Relaxed crystal structures

KC3O5N4H (P-1), relaxed in r2SCAN+rVV10:
{"group": "P-1", "cell": {"a": 6.716, "b": 7.158, "c": 7.665, "alpha": 85.33, "beta": 82.52, "gamma": 64.77}, "sites": [["K", "2i", 0.1943, 0.1598, 0.4338], ["C", "2i", 0.2372, 0.1266, 0.9042], ["C", "2i", 0.3906, 0.3255, 0.8433], ["C", "2i", 0.4881, 0.4543, 0.7436], ["O", "2i", 0.1557, 0.719, 0.7799], ["O", "2i", 0.195, 0.5393, 0.4053], ["O", "2i", 0.1894, 0.826, 0.2827], ["O", "2i", 0.2801, 0.1721, 0.0561], ["O", "2i", 0.4177, 0.7783, 0.6221], ["N", "2i", 0.3013, 0.2146, 0.7682], ["N", "2i", 0.2915, 0.6359, 0.318], ["N", "2i", 0.3525, 0.6588, 0.7122], ["N", "2i", 0.3833, 0.3064, 0.0146], ["H", "2i", 0.1581, 0.0224, 0.9075]]}

Zn2InPN4 (I-4), relaxed in r2SCAN+rVV10:
{"group": "I-4", "cell": {"a": 4.539, "c": 8.898}, "sites": [["Zn", "2a", 0, 0, 0], ["P", "2b", 0, 0, 0.5], ["Zn", "2c", 0, 0.5, 0.25], ["In", "2d", 0, 0.5, 0.75], ["N", "8g", 0.2772, 0.2979, 0.1063]]}

Sr5Bi3N (P63/mcm), relaxed in r2SCAN+rVV10:
{"group": "P6_3/mcm", "cell": {"a": 9.673, "c": 7.113}, "sites": [["Sr", "4d", "1/3", "2/3", 0], ["Sr", "6g", 0.2011, 0, 0.25], ["Bi", "6g", 0.569, 0, 0.25], ["N", "2b", 0, 0, 0]]}
